Relaxed structures: Pmc21 AlGaN2(010) [wurtzite (10-10)] on Fm-3m PbSe(100)

6 cells of AlGaN2(010) on 5 of PbSe(100), with [100] along [001]; the film is strained by +0.7% and −2.2% in the plane and +0.7% along its normal. The learned potential PET-MAD placed the film on the substrate, for up to three pairs of terminations. DFT then relaxed up to 6 Å on each side of the interface, with the rest of the substrate held and the rest of the film rigid, and the same atoms of each slab alone.

The strained slab of Pmc21 AlGaN2(010) [wurtzite (10-10)] alone (48 Al, 48 Ga and 96 N atoms), relaxed in r2SCAN+rVV10:
192
Lattice="4.3452 4.3452 0 -13.0356 8.6904 0 0 0 33.6" pbc="T T F"
N -2.49 2.987 6.823
N -0.317 5.16 6.823
N -6.111 6.608 6.823
N -11.904 8.056 6.823
N -3.938 8.78 6.823
N -9.732 10.229 6.823
Ga -0.133 0.63 7.039
Ga 2.039 2.803 7.039
Ga -3.754 4.251 7.039
Ga -1.582 6.424 7.039
Ga -7.375 7.872 7.039
Ga -5.203 10.045 7.039
Al -0.988 3.658 7.609
Al -6.782 5.106 7.609
Al 1.184 5.831 7.609
Al -4.609 7.279 7.609
Al -10.403 8.727 7.609
Al -8.23 10.9 7.609
N 0.349 2.321 7.729
N -5.445 3.769 7.729
N 2.521 4.493 7.73
N -3.272 5.942 7.729
N -9.066 7.39 7.73
N -6.893 9.563 7.73
Al 0.843 1.826 9.538
Al 3.015 3.999 9.538
N -1.446 4.116 9.453
Al -2.778 5.447 9.538
N -7.239 5.564 9.453
N 0.727 6.288 9.453
Al -8.572 6.896 9.538
Al -0.605 7.62 9.538
N -5.067 7.737 9.453
Al -6.399 9.068 9.538
N -10.86 9.185 9.453
N -8.688 11.358 9.453
N -0.68 1.177 10.396
Ga -2.07 2.567 10.403
N 1.492 3.349 10.396
Ga 0.103 4.74 10.403
N -4.301 4.798 10.396
Ga -5.691 6.189 10.403
N -2.129 6.97 10.396
N -7.922 8.419 10.396
Ga -3.518 8.361 10.403
Ga -9.312 9.809 10.403
N -5.75 10.591 10.396
Ga -7.139 11.982 10.403
Ga -0.251 0.747 12.242
Ga 1.922 2.919 12.242
Ga -3.872 4.368 12.242
Ga -1.699 6.54 12.242
Ga -7.493 7.989 12.242
Ga -5.32 10.161 12.242
N -2.483 2.984 12.267
N -0.31 5.157 12.267
N -6.104 6.605 12.267
N -11.897 8.054 12.267
N -3.931 8.778 12.267
N -9.725 10.226 12.267
N 0.365 2.299 13.207
Al -0.969 3.643 13.161
N -5.429 3.747 13.207
N 2.538 4.471 13.207
Al -6.763 5.091 13.161
Al 1.203 5.815 13.161
N -3.256 5.92 13.207
Al -4.59 7.264 13.161
N -9.05 7.368 13.207
Al -10.384 8.712 13.161
N -6.877 9.541 13.207
Al -8.211 10.885 13.161
N -1.446 4.111 14.92
N -7.239 5.56 14.92
N 0.727 6.284 14.92
N -5.067 7.732 14.92
N -10.861 9.181 14.92
N -8.688 11.353 14.92
Al 0.84 1.833 14.968
Al 3.012 4.006 14.968
Al -2.781 5.454 14.968
Al -8.575 6.903 14.968
Al -0.609 7.627 14.968
Al -6.402 9.075 14.968
N -0.673 1.175 15.862
Ga -2.062 2.559 15.886
N 1.5 3.348 15.862
Ga 0.111 4.732 15.886
N -4.294 4.796 15.862
Ga -5.683 6.18 15.886
N -2.121 6.969 15.862
N -7.915 8.417 15.862
Ga -3.51 8.353 15.886
Ga -9.304 9.801 15.886
N -5.742 10.59 15.862
Ga -7.131 11.974 15.886
Ga -0.251 0.747 17.714
Ga 1.922 2.919 17.714
N -2.483 2.984 17.738
Ga -3.872 4.368 17.714
N -0.31 5.157 17.738
Ga -1.699 6.54 17.714
N -6.104 6.605 17.738
Ga -7.493 7.989 17.714
N -11.897 8.054 17.738
N -3.931 8.778 17.738
N -9.725 10.226 17.738
Ga -5.32 10.161 17.714
Al -0.969 3.643 18.633
Al -6.763 5.091 18.633
Al 1.203 5.815 18.633
Al -4.59 7.264 18.633
Al -10.384 8.712 18.633
Al -8.211 10.885 18.633
N 0.365 2.299 18.679
N -5.429 3.747 18.679
N 2.538 4.471 18.679
N -3.256 5.92 18.679
N -9.05 7.368 18.679
N -6.877 9.541 18.679
Al 0.84 1.833 20.44
Al 3.012 4.006 20.44
N -1.446 4.111 20.392
Al -2.781 5.454 20.44
N -7.239 5.56 20.392
N 0.727 6.284 20.392
Al -8.575 6.903 20.44
Al -0.609 7.627 20.44
N -5.067 7.732 20.392
Al -6.402 9.075 20.44
N -10.861 9.181 20.392
N -8.688 11.353 20.392
N -0.673 1.175 21.334
N 1.5 3.348 21.334
N -4.294 4.796 21.334
N -2.121 6.969 21.334
N -7.915 8.417 21.334
N -5.742 10.59 21.334
Ga -2.062 2.559 21.358
Ga 0.111 4.732 21.358
Ga -5.683 6.18 21.358
Ga -3.51 8.353 21.358
Ga -9.304 9.801 21.358
Ga -7.131 11.974 21.358
Ga -0.261 0.759 23.195
Ga 1.911 2.932 23.195
N -2.493 2.988 23.205
Ga -3.882 4.38 23.195
N -0.32 5.16 23.205
N -6.114 6.609 23.205
Ga -1.71 6.553 23.195
Ga -7.503 8.002 23.195
N -11.907 8.057 23.205
N -3.941 8.781 23.205
N -9.735 10.23 23.205
Ga -5.331 10.174 23.195
N 0.364 2.306 24.149
Al -0.966 3.636 24.055
N -5.429 3.754 24.149
N 2.537 4.479 24.149
Al -6.76 5.084 24.055
Al 1.207 5.808 24.055
N -3.256 5.927 24.149
Al -4.587 7.257 24.055
N -9.05 7.375 24.149
Al -10.38 8.705 24.055
N -6.877 9.548 24.149
Al -8.208 10.878 24.055
N -1.457 4.127 25.868
N -7.251 5.575 25.868
N 0.716 6.3 25.868
N -5.078 7.748 25.868
N -10.872 9.197 25.868
N -8.699 11.369 25.868
Al 0.829 1.843 25.985
Al 3.002 4.016 25.985
Al -2.792 5.464 25.985
Al -8.585 6.913 25.985
Al -0.619 7.637 25.985
Al -6.413 9.085 25.985
Ga -1.935 2.431 26.547
Ga 0.238 4.604 26.547
Ga -5.556 6.052 26.547
Ga -3.383 8.225 26.547
Ga -9.177 9.673 26.547
Ga -7.004 11.846 26.547
N -0.67 1.168 26.774
N 1.502 3.341 26.774
N -4.291 4.789 26.774
N -2.119 6.962 26.774
N -7.912 8.41 26.774
N -5.74 10.583 26.774
